Relaxed structures from a DFT study of the intrinsic stacking fault on (111) in a random zinc-blende Cd0.25Zn0.75Te alloy

They can include metastable forms and reference structures, such as a clean host or a free molecule. Learned potentials proposed many of the starting structures, and made any amorphous part.

The alloy (18 Cd, 72 Te and 54 Zn atoms), relaxed in r2SCAN:
144
Lattice="13.2026 -7.6225 0 0 15.2451 0 2.2004 1.2704 21.5854" pbc="T T T"
Cd 8.762 -2.511 0.416
Cd 2.259 1.227 0.409
Zn 6.632 1.308 0.429
Cd 0.044 5.122 0.381
Zn 4.466 5.095 0.444
Zn 6.524 8.839 0.403
Zn 10.953 8.785 0.381
Zn 10.977 1.377 0.463
Zn 8.761 5.091 0.48
Zn 13.184 5.094 0.507
Zn 2.23 8.928 0.537
Zn 4.393 12.698 0.476
Te 10.998 8.735 3.033
Te 6.626 1.299 3.106
Te 10.983 1.454 3.108
Te 4.413 5.04 3.119
Te 8.754 5.095 3.143
Te 6.422 8.788 3.055
Te 4.401 12.694 3.14
Te 8.689 -2.455 3.221
Te 13.323 -2.479 3.179
Te 2.388 1.164 3.217
Te 13.23 5.121 3.158
Te 2.19 8.906 3.2
Cd 13.252 -5.15 4.03
Zn 6.511 -1.2 4.035
Zn 8.77 2.589 4.033
Zn 13.2 2.606 3.998
Zn 6.561 6.32 4.028
Zn 10.985 6.267 4.02
Zn 2.289 6.364 4.044
Cd 8.722 10.086 3.994
Zn 4.383 10.18 4.025
Cd 11.024 -1.167 4.116
Zn 4.48 2.543 4.072
Zn 2.236 13.915 4.091
Te 6.467 -1.165 6.692
Te 8.772 2.534 6.71
Te 13.114 2.619 6.665
Te 10.983 6.2 6.689
Te 2.275 6.254 6.704
Te 6.613 6.343 6.706
Te 4.522 10.25 6.69
Te 13.309 -5.059 6.834
Te 4.432 2.542 6.751
Te 8.719 10.076 6.801
Te 2.177 13.95 6.762
Te 11.125 -1.18 6.922
Zn 2.259 1.239 7.628
Zn 6.606 1.301 7.63
Zn 10.99 1.379 7.646
Zn 8.771 5.044 7.623
Zn 4.467 5.063 7.603
Cd 2.211 8.923 7.608
Cd 8.742 -2.503 7.687
Zn 13.297 -2.542 7.652
Zn 13.189 5.076 7.658
Zn 6.566 8.841 7.669
Cd 11.036 8.808 7.736
Zn 4.386 12.737 7.652
Te 13.229 -2.66 10.29
Te 2.145 1.176 10.289
Te 6.747 1.192 10.286
Te 11.019 1.446 10.305
Te 4.532 5.142 10.257
Te 8.801 5.09 10.309
Te 13.188 5.118 10.347
Te 6.561 8.866 10.342
Te 4.409 12.707 10.329
Te 2.164 9.048 10.421
Te 8.669 -2.654 10.504
Te 10.994 8.847 10.541
Zn 13.236 -5.134 11.223
Cd 10.986 -1.224 11.223
Cd 4.441 2.509 11.247
Zn 8.809 2.584 11.235
Zn 6.657 6.363 11.243
Zn 4.41 10.188 11.228
Zn 2.213 13.934 11.204
Zn 6.559 -1.271 11.275
Zn 13.175 2.635 11.286
Zn 10.977 6.296 11.266
Cd 2.232 6.378 11.317
Zn 8.748 10.058 11.272
Te 13.364 -4.992 13.858
Te 6.595 -1.131 13.931
Te 8.765 2.552 13.905
Te 10.892 6.24 13.92
Te 6.579 6.312 13.916
Te 8.789 9.984 13.906
Te 4.301 10.076 13.874
Te 2.337 13.923 13.859
Te 10.99 -1.118 14.034
Te 13.159 2.557 13.95
Te 4.414 2.582 14.065
Te 2.184 6.376 14.131
Zn 2.179 11.42 14.717
Zn 10.945 3.757 14.821
Zn 4.429 7.598 14.828
Cd 13.209 7.6 14.781
Cd 6.566 11.44 14.83
Cd 11.01 -3.813 14.856
Zn 4.408 0.049 14.859
Zn 8.78 0.07 14.86
Zn 13.191 0.058 14.914
Zn 2.251 3.849 14.929
Zn 6.626 3.815 14.856
Zn 8.754 7.518 14.863
Te 2.194 11.466 17.35
Te 8.765 -0.038 17.529
Te 4.395 0.142 17.518
Te 10.863 3.737 17.474
Te 6.636 3.797 17.521
Te 4.544 7.564 17.479
Te 8.831 7.575 17.541
Te 13.07 -0.068 17.564
Te 2.212 3.854 17.582
Te 13.18 7.79 17.592
Te 6.708 11.335 17.632
Te 10.975 -3.829 17.676
Zn 13.184 -2.584 18.44
Zn 2.2 1.336 18.438
Zn 6.634 1.282 18.403
Zn 10.923 1.257 18.416
Zn 4.464 5.065 18.362
Zn 8.778 5.07 18.446
Cd 13.134 5.108 18.434
Cd 2.217 8.867 18.402
Zn 8.799 -2.541 18.475
Zn 6.664 8.817 18.469
Zn 10.949 8.895 18.49
Cd 4.427 12.739 18.486
Te 4.56 5.13 21.008
Te 13.206 -2.683 21.084
Te 6.768 1.184 21.061
Te 11.031 1.421 21.071
Te 8.819 5.092 21.121
Te 15.33 8.82 21.086
Te 6.548 8.869 21.133
Te 10.922 8.859 21.147
Te 8.672 12.621 21.122
Te 2.196 9.097 21.21
Te 13.18 5.155 21.252
Te 4.378 12.73 21.3

The alloy (18 Cd, 72 Te and 54 Zn atoms), relaxed in r2SCAN:
144
Lattice="13.2026 -7.6225 0 0 15.2451 0 -2.2004 1.2704 21.5876" pbc="T T T"
Cd 8.757 -2.511 0.369
Cd 2.246 1.239 0.394
Zn 6.624 1.305 0.428
Cd 0.051 5.113 0.4
Zn 4.457 5.1 0.435
Zn 6.528 8.84 0.427
Zn 10.96 8.787 0.376
Zn 10.98 1.377 0.491
Zn 8.766 5.099 0.47
Zn 2.221 8.919 0.494
Zn -0.031 12.713 0.512
Zn 4.397 12.703 0.509
Te 11.016 8.744 3.028
Te 6.617 1.296 3.104
Te 10.994 1.458 3.143
Te 4.396 5.047 3.109
Te 8.768 5.114 3.129
Te 6.436 8.79 3.084
Te 2.178 8.887 3.147
Te 4.412 -2.544 3.18
Te 8.686 -2.46 3.17
Te 2.364 1.19 3.199
Te 0.138 5.124 3.199
Te 0.008 12.74 3.165
Zn 4.466 2.55 4.047
Zn 8.755 2.612 3.997
Zn 6.556 6.295 4.013
Cd 8.75 10.101 3.994
Zn 0.036 10.225 4.016
Zn 4.345 10.153 3.991
Zn 2.218 13.939 4.045
Zn 6.552 -1.199 4.07
Cd 11.018 -1.194 4.077
Cd 0.04 2.47 4.116
Zn 10.983 6.295 4.052
Zn 2.287 6.38 4.069
Te 4.323 10.095 6.646
Te 2.084 -1.19 6.698
Te 6.71 -1.177 6.737
Te 4.385 2.541 6.722
Te 8.705 2.624 6.659
Te 6.582 6.209 6.684
Te 2.234 6.343 6.741
Te 10.973 6.337 6.736
Te 0.117 10.244 6.687
Te 8.92 -5.058 6.802
Te 11.065 -1.369 6.878
Te 0.015 2.521 6.931
Cd 4.38 -2.517 7.649
Zn 8.829 -2.546 7.637
Zn 2.235 1.274 7.647
Zn 6.59 1.348 7.616
Cd 11.002 1.334 7.638
Zn 4.392 5.047 7.647
Zn 8.788 5.084 7.646
Zn 2.198 8.864 7.634
Zn -0.019 12.733 7.638
Zn 0.087 5.07 7.676
Cd 6.617 8.839 7.68
Zn 11.024 8.838 7.686
Te 8.787 -2.665 10.279
Te 2.361 1.179 10.303
Te 6.626 1.425 10.281
Te 0.142 5.148 10.32
Te 4.406 5.081 10.325
Te 8.784 5.114 10.339
Te 10.921 8.791 10.332
Te 2.173 8.876 10.316
Te 0.002 12.713 10.32
Te 10.968 1.437 10.445
Te 6.578 8.845 10.497
Te 4.274 12.582 10.466
Cd 6.565 -1.227 11.241
Cd 0.044 2.492 11.247
Zn 4.427 2.569 11.236
Zn 11.006 6.299 11.219
Zn 8.799 10.112 11.227
Zn 0.023 10.195 11.223
Cd 11.004 -1.249 11.3
Zn 8.766 2.633 11.285
Zn 6.578 6.302 11.256
Zn 2.274 6.38 11.257
Zn 4.351 10.059 11.264
Zn 2.165 13.958 11.266
Te 8.952 -4.99 13.859
Te 2.2 -1.139 13.925
Te 4.371 2.55 13.907
Te 6.496 6.247 13.913
Te 2.187 6.319 13.925
Te 11.139 6.293 13.87
Te 4.391 9.987 13.898
Te -0.094 10.076 13.87
Te 6.583 -1.117 14.044
Te 8.754 2.559 13.95
Te 10.98 -1.248 14.122
Te 0.015 2.576 14.068
Zn 10.983 3.788 14.72
Zn 6.545 3.764 14.822
Zn 0.025 7.597 14.821
Cd 8.811 7.601 14.784
Cd 2.168 11.436 14.833
Cd 6.604 -3.812 14.865
Zn 11.052 -3.775 14.919
Zn 0.014 0.043 14.858
Zn 4.375 0.072 14.869
Zn 8.789 0.058 14.911
Zn 2.228 3.815 14.852
Zn 4.362 7.524 14.867
Te 11.005 3.839 17.355
Te 4.366 -0.036 17.538
Te 0 0.139 17.517
Te 6.465 3.743 17.474
Te 2.241 3.796 17.52
Te 0.146 7.567 17.473
Te 4.438 7.576 17.543
Te 11.016 -3.772 17.573
Te 8.667 -0.068 17.56
Te 8.781 7.788 17.594
Te 2.307 11.335 17.633
Te 6.576 11.42 17.684
Zn 0.064 5.066 18.347
Zn 11.005 -6.29 18.433
Zn 8.791 -2.584 18.437
Cd 11.017 1.238 18.401
Zn 2.234 1.281 18.41
Zn 6.526 1.265 18.418
Cd 8.742 5.104 18.433
Zn 4.379 5.072 18.452
Zn 2.27 8.816 18.466
Zn 6.552 8.899 18.494
Cd 0.03 12.742 18.5
Zn 4.394 12.703 18.48
Te 0.157 5.137 20.992
Te 8.813 -2.681 21.08
Te 2.357 1.182 21.07
Te 6.631 1.432 21.074
Te 4.416 5.095 21.128
Te 10.926 8.814 21.081
Te 2.155 8.872 21.129
Te 6.523 8.868 21.15
Te 4.258 12.616 21.127
Te 10.983 1.461 21.208
Te 8.776 5.148 21.252
Te -0.022 12.738 21.315

The alloy (18 Cd, 72 Te and 54 Zn atoms), relaxed in r2SCAN:
144
Lattice="13.2026 -7.6225 0 0 15.2451 0 0 -2.5408 21.5871" pbc="T T T"
Cd 8.757 -2.516 0.374
Cd 2.255 1.226 0.406
Zn 6.631 1.301 0.429
Cd 0.05 5.116 0.429
Zn 4.456 5.091 0.421
Zn 6.529 8.847 0.438
Zn 10.947 8.793 0.366
Zn 4.397 -2.543 0.482
Zn 10.988 1.381 0.452
Zn 8.766 5.085 0.496
Zn 13.188 5.084 0.525
Zn 2.223 8.928 0.5
Te 10.987 -6.489 3.013
Te 4.412 -2.543 3.146
Te 6.624 1.285 3.108
Te 11 1.464 3.096
Te 4.393 5.035 3.089
Te 6.435 8.81 3.099
Te 8.677 -2.467 3.175
Te 2.381 1.166 3.213
Te 0.132 5.141 3.232
Te 8.767 5.088 3.16
Te 2.178 8.908 3.156
Te 0.036 12.724 3.182
Zn 8.776 2.563 4.024
Zn 6.541 6.302 3.979
Zn 11.003 6.298 3.998
Zn 0.012 10.203 4.048
Zn 4.342 10.181 4.006
Cd 8.744 -5.134 4.062
Zn 2.247 -1.326 4.093
Zn 6.536 -1.212 4.062
Cd 10.994 -1.163 4.058
Cd 0.04 2.455 4.056
Zn 4.48 2.545 4.051
Zn 2.309 6.399 4.051
Te 6.517 6.28 6.636
Te 6.563 -1.262 6.735
Te 8.786 2.397 6.691
Te 4.43 2.539 6.725
Te 13.178 2.528 6.733
Te 2.337 6.442 6.712
Te 11.107 6.385 6.66
Te 4.288 10.259 6.669
Te 2.22 -1.29 6.766
Te 8.92 -5.006 6.876
Te 10.911 -1.18 6.858
Te 0.053 2.422 6.863
Zn 4.405 -2.524 7.627
Zn 2.286 1.232 7.624
Zn 6.581 1.246 7.648
Cd 8.833 5.041 7.647
Zn 4.405 5.05 7.647
Zn 2.194 8.942 7.637
Zn 0.02 12.68 7.594
Zn 11.048 -6.4 7.66
Zn 8.757 -2.459 7.677
Zn 10.993 1.313 7.701
Cd 0.042 5.114 7.666
Cd 6.553 8.902 7.661
Te 11.003 -6.496 10.293
Te 4.54 -2.627 10.285
Te 8.804 -2.387 10.333
Te 2.349 1.322 10.276
Te 6.607 1.274 10.326
Te 13.122 4.996 10.26
Te 4.375 5.059 10.324
Te 2.201 8.903 10.319
Te 10.987 1.322 10.38
Te 13.176 -2.389 10.472
Te 8.784 5.042 10.471
Te 6.46 8.767 10.477
Cd 8.767 -5.06 11.237
Cd 2.226 -1.319 11.239
Zn 6.599 -1.236 11.247
Zn 4.468 2.559 11.248
Zn 11.011 6.283 11.225
Zn 2.227 6.384 11.232
Zn 0.014 10.141 11.207
Zn 10.968 -1.176 11.288
Cd 0.024 2.541 11.303
Zn 8.772 2.509 11.264
Zn 6.556 6.243 11.263
Zn 4.355 10.156 11.266
Te 6.561 -1.258 13.914
Te 8.69 2.441 13.919
Te 4.381 2.506 13.919
Te 6.598 6.171 13.897
Te 2.111 6.269 13.878
Te 11.158 6.432 13.856
Te 0.142 10.117 13.861
Te 4.399 10.3 13.924
Te 8.787 -4.938 14.044
Te 10.956 -1.251 13.954
Te 13.184 -5.065 14.124
Te 2.212 -1.233 14.059
Zn 13.185 -0.014 14.713
Zn 8.743 -0.046 14.817
Zn 2.225 3.786 14.824
Cd 11.012 3.784 14.792
Cd 4.378 7.628 14.827
Zn 10.991 -3.755 14.906
Zn 6.579 -3.742 14.863
Zn 0.048 0.031 14.923
Zn 4.42 0.007 14.856
Zn 6.554 3.711 14.87
Cd 8.813 7.614 14.868
Zn 2.214 11.483 14.86
Te 13.2 0.035 17.349
Te 6.566 -3.846 17.532
Te 8.664 -0.066 17.472
Te 4.434 -0.009 17.522
Te 2.348 3.757 17.477
Te 6.632 3.767 17.547
Te 2.198 11.581 17.517
Te 10.868 -3.876 17.556
Te 0.011 0.038 17.576
Te 10.979 3.984 17.6
Te 4.51 7.526 17.628
Te 8.779 7.607 17.687
Zn 10.993 -6.389 18.438
Zn 4.435 -2.524 18.403
Zn 8.724 -2.546 18.411
Zn 2.256 1.257 18.356
Cd 10.939 1.3 18.432
Cd 0.016 5.054 18.395
Zn 0.002 12.768 18.447
Zn 6.579 1.26 18.451
Zn 4.468 5.011 18.474
Zn 8.746 5.086 18.503
Cd 2.23 8.933 18.483
Zn 6.598 8.893 18.472
Te 2.347 1.317 21.002
Te 11.018 -6.487 21.08
Te 4.564 -2.627 21.061
Te 8.834 -2.385 21.067
Te 6.621 1.278 21.127
Te 13.126 5.001 21.097
Te 4.358 5.062 21.139
Te 6.463 8.803 21.118
Te 13.195 -2.355 21.202
Te 8.715 5.045 21.161
Te 10.983 1.347 21.25
Te 2.181 8.924 21.297

The alloy (18 Cd, 72 Te and 54 Zn atoms), relaxed in r2SCAN:
144
Lattice="13.2026 -7.6225 0 0 15.2451 0 -2.2004 1.2704 21.5874" pbc="T T T"
Cd 8.753 -2.508 0.366
Cd 2.253 1.231 0.423
Zn 6.636 1.312 0.43
Cd 0.045 5.107 0.412
Zn 4.467 5.094 0.412
Zn 6.522 8.84 0.432
Zn 10.967 8.789 0.365
Zn 10.983 1.378 0.488
Zn 8.766 5.098 0.493
Zn 2.222 8.922 0.506
Zn -0.011 12.714 0.499
Zn 4.4 12.693 0.506
Te 11.022 8.748 3.014
Te 6.631 1.314 3.107
Te 10.991 1.459 3.138
Te 4.408 5.041 3.079
Te 6.42 8.799 3.092
Te 0.037 12.742 3.149
Te 8.663 -2.447 3.165
Te 2.368 1.177 3.233
Te 0.115 5.127 3.213
Te 8.763 5.113 3.158
Te 2.17 8.893 3.163
Te 4.412 12.684 3.175
Zn 4.474 2.555 4.04
Zn 8.773 2.608 4.038
Zn 6.544 6.31 4.013
Zn 11.006 6.289 4.007
Zn 2.298 6.367 4.016
Cd 8.75 10.106 3.955
Zn 0.018 10.235 4.014
Zn 4.333 10.153 4.035
Zn 6.524 -1.181 4.051
Cd 10.994 -1.186 4.082
Cd 0.039 2.47 4.119
Zn 2.242 13.918 4.075
Te 2.235 -1.287 6.734
Te 6.559 -1.102 6.706
Te 4.424 2.555 6.706
Te 8.805 2.602 6.707
Te 2.3 6.264 6.663
Te 6.512 6.282 6.676
Te 11.118 6.3 6.665
Te 4.279 10.084 6.695
Te 0.004 10.286 6.678
Te 8.903 -5.062 6.752
Te 10.885 -1.3 6.877
Te 0.034 2.519 6.929
Cd 6.563 -3.777 7.622
Zn 4.354 0.063 7.597
Zn 8.753 0.102 7.612
Zn 2.268 3.798 7.635
Zn 6.592 3.795 7.632
Zn 11.008 3.823 7.612
Cd 0.046 7.64 7.63
Zn 4.388 7.574 7.61
Zn 0.048 15.186 7.632
Zn 11.023 -3.823 7.682
Cd 8.815 7.548 7.7
Zn 2.191 11.45 7.653
Te 10.894 -3.869 10.311
Te 4.243 0.098 10.259
Te 8.777 0.161 10.261
Te 6.602 3.818 10.316
Te 11.007 3.784 10.3
Te 2.313 3.906 10.301
Te 4.44 7.596 10.285
Te 2.225 11.432 10.341
Te -0.02 15.085 10.289
Te 0.164 7.677 10.44
Te 6.576 11.31 10.439
Te 8.805 7.547 10.519
Cd 6.53 -1.227 11.231
Cd 0.041 2.504 11.242
Zn 4.413 2.575 11.226
Zn 8.792 2.61 11.238
Zn 6.563 6.31 11.249
Zn 11.026 6.269 11.249
Zn 4.367 10.079 11.208
Zn 0.015 10.2 11.218
Zn 2.185 13.961 11.22
Cd 11.003 -1.229 11.298
Zn 2.307 6.372 11.282
Zn 8.792 10.104 11.264
Te 8.948 -4.995 13.898
Te 2.227 -1.145 13.893
Te 4.373 2.546 13.905
Te 8.768 2.559 13.92
Te 6.482 6.257 13.912
Te 11.159 6.289 13.902
Te 4.393 9.978 13.857
Te -0.119 10.077 13.873
Te 6.577 -1.12 14.04
Te 2.189 6.308 13.951
Te 10.975 -1.246 14.122
Te 0.024 2.576 14.068
Zn 6.553 3.763 14.8
Zn 10.976 3.789 14.752
Zn 0.02 7.597 14.825
Cd 8.813 7.587 14.797
Cd 2.168 11.427 14.802
Zn 11.057 -3.776 14.924
Zn 0.044 0.038 14.854
Zn 4.38 0.07 14.876
Zn 8.784 0.064 14.902
Zn 2.236 3.805 14.871
Zn 4.356 7.531 14.878
Cd 6.586 11.431 14.871
Te 10.994 3.834 17.379
Te 4.363 -0.034 17.542
Te 0.011 0.139 17.514
Te 6.47 3.743 17.457
Te 2.241 3.793 17.535
Te 0.143 7.565 17.479
Te 4.437 7.584 17.549
Te 11.018 -3.769 17.575
Te 8.663 -0.066 17.552
Te 8.78 7.787 17.607
Te 2.31 11.334 17.607
Te 6.571 11.419 17.688
Zn 11.013 -6.29 18.427
Zn 8.789 -2.581 18.43
Cd 11.013 1.228 18.413
Zn 2.236 1.281 18.428
Zn 6.525 1.268 18.411
Zn 0.063 5.065 18.36
Zn 4.388 5.072 18.44
Cd 8.731 5.105 18.451
Zn 2.265 8.823 18.465
Zn 6.552 8.9 18.507
Cd 0.036 12.738 18.483
Zn 4.39 12.702 18.474
Te 0.154 5.127 21.005
Te 8.81 -2.679 21.074
Te 2.365 1.181 21.088
Te 6.637 1.435 21.067
Te 4.43 5.095 21.117
Te 10.938 8.816 21.076
Te 2.153 8.874 21.128
Te 4.259 12.611 21.121
Te 10.987 1.456 21.218
Te 6.522 8.865 21.165
Te 8.78 5.153 21.267
Te -0.013 12.73 21.299

The alloy (18 Cd, 72 Te and 54 Zn atoms), relaxed in r2SCAN:
144
Lattice="13.2026 -7.6225 0 0 15.2451 0 0 -2.5408 21.5885" pbc="T T T"
Cd 8.755 -2.508 0.354
Cd 2.252 1.231 0.425
Zn 6.638 1.319 0.421
Cd 0.045 5.118 0.414
Zn 4.459 5.097 0.418
Zn 6.528 8.843 0.434
Zn 10.96 8.791 0.375
Zn 4.4 -2.549 0.504
Zn 10.98 1.384 0.475
Zn 8.763 5.095 0.501
Zn 13.197 5.095 0.504
Zn 2.222 8.921 0.504
Te 11.015 -6.503 3.025
Te 6.636 1.318 3.097
Te 10.989 1.461 3.123
Te 4.399 5.039 3.085
Te 6.439 8.797 3.094
Te 4.418 -2.563 3.174
Te 8.67 -2.461 3.152
Te 2.368 1.171 3.234
Te 0.122 5.134 3.215
Te 8.76 5.101 3.168
Te 2.174 8.888 3.16
Te 0.051 12.74 3.154
Cd 8.758 -5.137 4.002
Zn 6.538 -1.178 4.02
Zn 4.475 2.549 4.035
Zn 6.536 6.306 4.013
Zn 11.011 6.274 3.998
Zn 2.299 6.372 4.044
Zn 4.345 10.144 4.016
Zn 0.016 10.226 4.001
Zn 2.255 -1.325 4.097
Cd 10.99 -1.181 4.058
Cd 0.037 2.474 4.103
Zn 8.778 2.593 4.057
Te 6.583 -1.089 6.67
Te 4.423 2.546 6.698
Te 8.813 2.574 6.733
Te 13.198 2.647 6.662
Te 2.296 6.274 6.698
Te 6.493 6.278 6.675
Te 11.129 6.279 6.651
Te 4.293 10.073 6.671
Te 8.911 -5.038 6.804
Te 2.253 -1.276 6.762
Te 10.879 -1.281 6.85
Te 0.032 2.537 6.913
Cd 6.541 -3.745 7.598
Zn 0.04 -0.04 7.601
Zn 4.404 0.058 7.612
Zn 2.273 3.79 7.632
Zn 6.594 3.783 7.607
Zn 11.013 3.809 7.629
Cd 8.818 7.533 7.639
Zn 2.194 11.428 7.591
Zn 11.049 -3.777 7.698
Zn 8.755 0.07 7.676
Cd 0.026 7.639 7.662
Zn 4.388 7.585 7.654
Te 13.092 -7.697 10.243
Te 11 -3.667 10.33
Te 4.486 0.094 10.281
Te 11.004 3.744 10.324
Te 6.631 3.785 10.282
Te 2.358 3.869 10.296
Te 4.427 7.626 10.343
Te 2.179 11.287 10.255
Te 6.436 -3.709 10.411
Te 8.781 0.011 10.35
Te 8.781 7.473 10.448
Te 0.01 7.603 10.478
Cd 2.221 -1.307 11.235
Zn 8.786 2.525 11.211
Zn 4.474 2.568 11.238
Zn 6.561 6.262 11.212
Zn 11.005 6.257 11.216
Zn 2.243 6.355 11.231
Zn 0.003 10.139 11.233
Cd 8.748 -5.069 11.258
Zn 6.584 -1.204 11.269
Zn 10.969 -1.208 11.286
Cd 0.049 2.554 11.278
Zn 4.352 10.147 11.255
Te 6.565 -1.25 13.939
Te 4.382 2.503 13.919
Te 8.695 2.462 13.883
Te 2.09 6.241 13.881
Te 6.592 6.172 13.859
Te 11.156 6.428 13.856
Te 0.14 10.124 13.891
Te 4.4 10.281 13.924
Te 10.955 -1.257 13.958
Te 13.186 -5.066 14.107
Te 8.775 -4.943 14.067
Te 2.222 -1.234 14.061
Zn 13.181 -0.014 14.725
Zn 8.75 -0.024 14.811
Zn 2.225 3.77 14.84
Cd 11.006 3.789 14.813
Cd 4.364 7.604 14.818
Zn 10.99 -3.762 14.908
Zn 6.568 -3.743 14.876
Zn 0.051 0.028 14.911
Zn 4.423 0.011 14.873
Zn 6.557 3.719 14.854
Cd 8.803 7.601 14.868
Zn 2.223 11.481 14.868
Te -0.001 7.654 17.361
Te 6.562 -3.845 17.544
Te 8.671 -0.057 17.465
Te 4.435 -0.011 17.536
Te 2.345 3.749 17.488
Te 6.637 3.771 17.533
Te 2.207 11.58 17.524
Te 10.871 -3.881 17.557
Te 0.012 0.04 17.567
Te 10.979 3.979 17.616
Te 4.51 7.519 17.619
Te 8.775 7.601 17.687
Zn 10.991 -6.397 18.435
Zn 4.437 -2.525 18.427
Zn 8.728 -2.541 18.401
Zn 2.256 1.25 18.366
Zn 6.584 1.267 18.442
Cd 0.014 5.051 18.404
Zn 0.007 12.772 18.437
Cd 10.942 1.295 18.451
Zn 4.47 5.006 18.468
Zn 8.746 5.085 18.51
Cd 2.237 8.929 18.485
Zn 6.594 8.889 18.472
Te 2.349 1.317 21.01
Te 11.015 -6.49 21.077
Te 4.565 -2.625 21.088
Te 8.836 -2.374 21.059
Te 6.624 1.291 21.118
Te 13.134 5.01 21.086
Te 4.357 5.064 21.132
Te 6.459 8.802 21.119
Te 13.187 -2.348 21.211
Te 8.721 5.051 21.168
Te 10.982 1.35 21.268
Te 2.188 8.921 21.3

The alloy (18 Cd, 72 Te and 54 Zn atoms), relaxed in r2SCAN:
144
Lattice="13.2026 -7.6225 0 0 15.2451 0 2.2004 1.2704 21.5882" pbc="T T T"
Cd 8.753 -2.513 0.352
Cd 2.253 1.228 0.429
Zn 6.633 1.313 0.427
Cd 0.043 5.114 0.43
Zn 4.457 5.089 0.416
Zn 6.522 8.843 0.427
Zn 10.955 8.786 0.361
Zn 10.981 1.373 0.489
Zn 8.767 5.093 0.495
Zn 13.189 5.093 0.493
Zn 2.223 8.92 0.508
Zn 4.395 12.693 0.501
Te 11.004 8.741 3.01
Te 6.635 1.313 3.105
Te 10.995 1.445 3.139
Te 4.403 5.032 3.084
Te 13.244 5.123 3.141
Te 6.428 8.805 3.086
Te 8.675 -2.45 3.151
Te 13.32 -2.488 3.232
Te 2.373 1.177 3.238
Te 8.773 5.105 3.159
Te 2.178 8.892 3.166
Te 4.407 12.687 3.17
Zn 6.531 -1.189 4.018
Zn 8.782 2.597 4.04
Zn 13.222 2.614 3.995
Zn 6.545 6.308 3.982
Zn 11.017 6.285 4.012
Zn 2.305 6.37 4.038
Cd 8.748 10.116 3.977
Zn 4.343 10.158 4.032
Cd 13.229 -5.162 4.084
Cd 10.988 -1.194 4.116
Zn 4.481 2.547 4.063
Zn 2.239 13.923 4.088
Te 6.508 6.279 6.636
Te 6.567 -1.122 6.667
Te 4.427 2.534 6.733
Te 8.815 2.582 6.711
Te 13.202 2.668 6.653
Te 2.307 6.266 6.689
Te 11.135 6.295 6.673
Te 4.29 10.099 6.694
Te 8.886 10.202 6.776
Te 2.224 13.965 6.751
Te 13.204 -5.125 6.891
Te 10.867 -1.318 6.915
Zn 4.382 0.019 7.597
Cd 13.237 0.029 7.602
Zn 8.722 0.083 7.635
Zn 2.23 3.767 7.587
Zn 6.611 3.805 7.602
Zn 11.011 3.818 7.615
Cd 8.811 7.541 7.635
Zn 4.414 7.591 7.602
Zn 2.182 11.446 7.632
Zn 11.024 -3.847 7.731
Zn 13.247 7.573 7.69
Cd 6.552 11.486 7.68
Te 2.112 3.771 10.234
Te 4.38 -0.129 10.26
Te 8.632 0.107 10.292
Te 11.005 3.812 10.306
Te 6.699 3.906 10.272
Te 4.561 7.682 10.267
Te 2.203 11.41 10.312
Te 10.984 -3.944 10.375
Te 13.218 0.155 10.405
Te 13.205 7.547 10.369
Te 8.836 7.584 10.446
Te 6.621 11.448 10.508
Zn 13.213 -5.149 11.185
Cd 10.926 -1.247 11.228
Cd 4.429 2.52 11.234
Zn 8.805 2.593 11.226
Zn 4.395 10.164 11.216
Zn 2.214 13.92 11.201
Zn 6.563 -1.241 11.267
Zn 13.193 2.631 11.271
Zn 11.007 6.3 11.256
Cd 2.277 6.379 11.305
Zn 6.648 6.365 11.272
Zn 8.797 10.094 11.266
Te 13.358 -4.999 13.834
Te 6.614 -1.129 13.93
Te 8.773 2.56 13.908
Te 13.165 2.571 13.945
Te 6.57 6.313 13.946
Te 10.91 6.259 13.918
Te 4.269 10.049 13.872
Te 8.816 9.997 13.906
Te 2.354 13.918 13.865
Te 10.97 -1.124 14.043
Te 4.423 2.58 14.059
Te 2.185 6.368 14.125
Zn 2.178 11.422 14.743
Zn 10.952 3.772 14.816
Cd 13.231 7.603 14.796
Cd 6.552 11.423 14.792
Cd 11.029 -3.812 14.885
Zn 4.424 0.049 14.858
Zn 8.78 0.083 14.884
Zn 13.185 0.06 14.886
Zn 2.249 3.837 14.91
Zn 6.631 3.813 14.871
Zn 8.762 7.526 14.857
Zn 4.417 7.588 14.86
Te 2.199 11.467 17.371
Te 13.067 -0.066 17.543
Te 8.766 -0.03 17.547
Te 4.405 0.145 17.517
Te 10.869 3.746 17.469
Te 6.638 3.797 17.535
Te 4.542 7.565 17.502
Te 8.835 7.579 17.538
Te 2.213 3.85 17.565
Te 13.184 7.792 17.603
Te 6.708 11.332 17.602
Te 10.983 -3.826 17.697
Zn 13.198 -2.576 18.436
Zn 2.209 1.337 18.435
Zn 6.634 1.284 18.425
Zn 10.932 1.268 18.412
Zn 4.457 5.06 18.364
Zn 8.784 5.075 18.446
Cd 13.136 5.109 18.446
Cd 2.205 8.862 18.411
Zn 8.79 -2.544 18.464
Zn 6.672 8.824 18.469
Zn 10.949 8.895 18.5
Cd 4.442 12.742 18.485
Te 4.544 5.124 21.011
Te 13.218 -2.679 21.078
Te 6.762 1.182 21.086
Te 11.035 1.433 21.067
Te 8.825 5.096 21.121
Te 15.334 8.82 21.082
Te 6.554 8.87 21.132
Te 8.656 12.612 21.113
Te 10.917 8.859 21.158
Te 2.184 9.08 21.219
Te 13.18 5.149 21.265
Te 4.384 12.728 21.298
